Relaxed crystal structures

AuCl (I41/amd), relaxed in r2SCAN+D4:
{"group": "I4_1/amd", "origin": 2, "cell": {"a": 6.81, "c": 8.591}, "sites": [["Au", "8c", 0, 0, 0], ["Cl", "8e", 0, 0.25, 0.1814]]}

AuAlTe2 (I-42d), relaxed in r2SCAN+D4:
{"group": "I-42d", "cell": {"a": 6.239, "c": 12.19}, "sites": [["Au", "4a", 0, 0, 0], ["Al", "4b", 0, 0, 0.5], ["Te", "8d", 0.2636, 0.25, 0.125]]}

AuAlTe2 (Ibam), relaxed in r2SCAN+D4:
{"group": "Ibam", "cell": {"a": 7.113, "b": 10.103, "c": 6.632}, "sites": [["Al", "4a", 0, 0, 0.25], ["Au", "4d", 0.5, 0, 0], ["Te", "8j", 0.2001, 0.1476, 0]]}

AuI (I41/amd), relaxed in r2SCAN+D4:
{"group": "I4_1/amd", "origin": 2, "cell": {"a": 7.501, "c": 10.01}, "sites": [["Au", "8c", 0, 0, 0], ["I", "8e", 0, 0.25, 0.1749]]}

Au2XeSe (P4/nmm), relaxed in r2SCAN+D4:
{"group": "P4/nmm", "origin": 2, "cell": {"a": 5.694, "c": 9.136}, "sites": [["Au", "4d", 0, 0, 0], ["Se", "2c", 0.25, 0.25, 0.1657], ["Xe", "2c", 0.25, 0.25, 0.6125]]}

AuAlSe2 (Ibam), relaxed in r2SCAN+D4:
{"group": "Ibam", "cell": {"a": 6.597, "b": 9.538, "c": 6.195}, "sites": [["Al", "4a", 0, 0, 0.25], ["Au", "4d", 0.5, 0, 0], ["Se", "8j", 0.1909, 0.1426, 0]]}

AuBTe2 (Ibam), relaxed in r2SCAN+D4:
{"group": "Ibam", "cell": {"a": 7.086, "b": 9.163, "c": 6.001}, "sites": [["B", "4a", 0, 0, 0.25], ["Au", "4d", 0.5, 0, 0], ["Te", "8j", 0.1721, 0.1316, 0]]}
